Relaxed crystal structures

MnRhPdGa (I-4m2), relaxed in r2SCAN:
{"group": "I-4m2", "cell": {"a": 4.111, "c": 6.662}, "sites": [["Mn", "2a", 0, 0, 0], ["Rh", "2c", 0, 0.5, 0.25], ["Pd", "2d", 0, 0.5, 0.75], ["Ga", "2b", 0, 0, 0.5]]}

MnRhPdIn (P21/m), relaxed in r2SCAN:
{"group": "P2_1/m", "cell": {"a": 4.555, "b": 6.092, "c": 9.107, "beta": 96.88}, "sites": [["Mn", "2e", 0.2461, 0.25, 0.1314], ["Mn", "2e", 0.2529, 0.25, 0.6195], ["Rh", "4f", 0.2453, 0.001, 0.3733], ["Pd", "4f", 0.2566, 0.5008, 0.8762], ["In", "2e", 0.7461, 0.25, 0.3792], ["In", "2e", 0.7554, 0.25, 0.8707]]}

MnRhPdGa (P21/m), relaxed in r2SCAN:
{"group": "P2_1/m", "cell": {"a": 4.409, "b": 5.852, "c": 8.824, "beta": 97.35}, "sites": [["Mn", "2e", 0.2469, 0.25, 0.1289], ["Mn", "2e", 0.2518, 0.25, 0.6217], ["Rh", "4f", 0.2462, 0.0012, 0.3736], ["Pd", "4f", 0.2555, 0.5006, 0.8764], ["Ga", "2e", 0.7467, 0.25, 0.3827], ["Ga", "2e", 0.754, 0.25, 0.8655]]}

Mn3Rh4Pd2Ga2Ge (P21/m), relaxed in r2SCAN:
{"group": "P2_1/m", "cell": {"a": 4.326, "b": 5.993, "c": 13.006, "beta": 93.79}, "sites": [["Mn", "2e", 0.205, 0.25, 0.0832], ["Ge", "2e", 0.2106, 0.75, 0.0926], ["Pd", "4f", 0.7044, -0.0014, 0.0887], ["Mn", "2e", 0.7089, 0.75, 0.2572], ["Ga", "2e", 0.7077, 0.25, 0.2581], ["Rh", "4f", 0.2065, 0.0005, 0.2504], ["Mn", "2e", 0.2349, 0.25, 0.4172], ["Ga", "2e", 0.2346, 0.75, 0.4174], ["Rh", "4f", 0.7346, 0.0001, 0.4185]]}

Mn3Rh4Pd2In2Sn (Pmmn), relaxed in r2SCAN:
{"group": "Pmmn", "origin": 2, "cell": {"a": 6.3, "b": 4.449, "c": 13.347}, "sites": [["Pd", "4f", 0.0006, 0.25, 0.0832], ["Mn", "2b", 0.25, 0.75, 0.0883], ["Sn", "2a", 0.25, 0.25, 0.9128], ["Rh", "4f", 0.0014, 0.25, 0.7508], ["Mn", "2b", 0.25, 0.75, 0.7438], ["In", "2a", 0.25, 0.25, 0.2541], ["Rh", "4f", -0.0009, 0.25, 0.4176], ["Mn", "2b", 0.25, 0.75, 0.4175], ["In", "2a", 0.25, 0.25, 0.5825]]}

Mn3Rh4PdAgIn3 (P21), relaxed in r2SCAN:
{"group": "P2_1", "cell": {"a": 4.501, "b": 6.251, "c": 13.517, "beta": 94.2}, "sites": [["Mn", "2a", 0.2167, 0.246, 0.0922], ["In", "2a", 0.2164, 0.7551, 0.0894], ["Pd", "2a", 0.7153, 0.0047, 0.0846], ["Ag", "2a", 0.714, 0.499, 0.0858], ["Mn", "2a", 0.7086, 0.7527, 0.2584], ["In", "2a", 0.707, 0.2476, 0.258], ["Rh", "2a", 0.2052, 0.0008, 0.2527], ["Rh", "2a", 0.2048, 0.4994, 0.2512], ["Mn", "2a", 0.2345, 0.25, 0.4179], ["In", "2a", 0.2335, 0.7494, 0.4177], ["Rh", "2a", 0.7337, -0.0022, 0.4193], ["Rh", "2a", 0.7331, 0.5015, 0.4187]]}

Mn4Rh6CuAuIn4 (P21), relaxed in r2SCAN:
{"group": "P2_1", "cell": {"a": 4.449, "b": 6.258, "c": 17.879, "beta": 91.24}, "sites": [["Mn", "2a", 0.2187, 0.2575, 0.0673], ["In", "2a", 0.2132, 0.7432, 0.0647], ["Au", "2a", 0.7102, 0.0033, 0.0647], ["Cu", "2a", 0.7122, 0.4971, 0.0703], ["Mn", "2a", 0.7241, 0.7495, 0.1933], ["In", "2a", 0.7245, 0.2547, 0.1942], ["Rh", "2a", 0.2239, 0.0016, 0.1891], ["Rh", "2a", 0.2238, 0.5018, 0.1888], ["Mn", "2a", 0.2349, 0.2514, 0.315], ["In", "2a", 0.2349, 0.7518, 0.3145], ["Rh", "2a", 0.7352, 0.0003, 0.3149], ["Rh", "2a", 0.7351, 0.5038, 0.3156], ["Mn", "2a", 0.7451, 0.752, 0.439], ["In", "2a", 0.745, 0.2515, 0.4388], ["Rh", "2a", 0.2451, 0.0022, 0.4378], ["Rh", "2a", 0.245, 0.5012, 0.4379]]}

Mn2Rh3AgIn2 (Pmmn), relaxed in r2SCAN:
{"group": "Pmmn", "origin": 2, "cell": {"a": 4.493, "b": 6.27, "c": 18.051}, "sites": [["Mn", "2a", 0.25, 0.25, 0.0605], ["Mn", "2a", 0.25, 0.25, 0.3026], ["Mn", "2a", 0.25, 0.25, 0.5752], ["Mn", "2a", 0.25, 0.25, 0.8177], ["Rh", "4e", 0.25, 0.0011, 0.6939], ["Rh", "4e", 0.25, 0.0013, 0.939], ["Rh", "4e", 0.25, 0.0017, 0.1827], ["Ag", "4e", 0.25, 0.5033, 0.4372], ["In", "2b", 0.25, 0.75, 0.0607], ["In", "2b", 0.25, 0.75, 0.3032], ["In", "2b", 0.25, 0.75, 0.5722], ["In", "2b", 0.25, 0.75, 0.8175]]}

Mn3Rh4PdAgIn3 (I-4m2), relaxed in r2SCAN:
{"group": "I-4m2", "cell": {"a": 4.292, "c": 20.638}, "sites": [["Mn", "2a", 0, 0, 0], ["In", "2b", 0, 0, 0.5], ["In", "4e", 0, 0, 0.1608], ["Mn", "4e", 0, 0, 0.3413], ["Pd", "2c", 0, 0.5, 0.25], ["Ag", "2d", 0, 0.5, 0.75], ["Rh", "4f", 0, 0.5, 0.0811], ["Rh", "4f", 0, 0.5, 0.5813]]}

Mn3Rh4PdAgIn3 (P4/nmm), relaxed in r2SCAN:
{"group": "P4/nmm", "origin": 1, "cell": {"a": 4.404, "c": 19.659}, "sites": [["Ag", "2a", 0, 0, 0], ["Pd", "2b", 0, 0, 0.5], ["Rh", "4f", 0, 0, 0.1757], ["Rh", "4f", 0, 0, 0.3382], ["Mn", "2c", 0, 0.5, 0.098], ["In", "2c", 0, 0.5, 0.2569], ["Mn", "2c", 0, 0.5, 0.415], ["In", "2c", 0, 0.5, 0.5831], ["Mn", "2c", 0, 0.5, 0.7435], ["In", "2c", 0, 0.5, 0.9052]]}
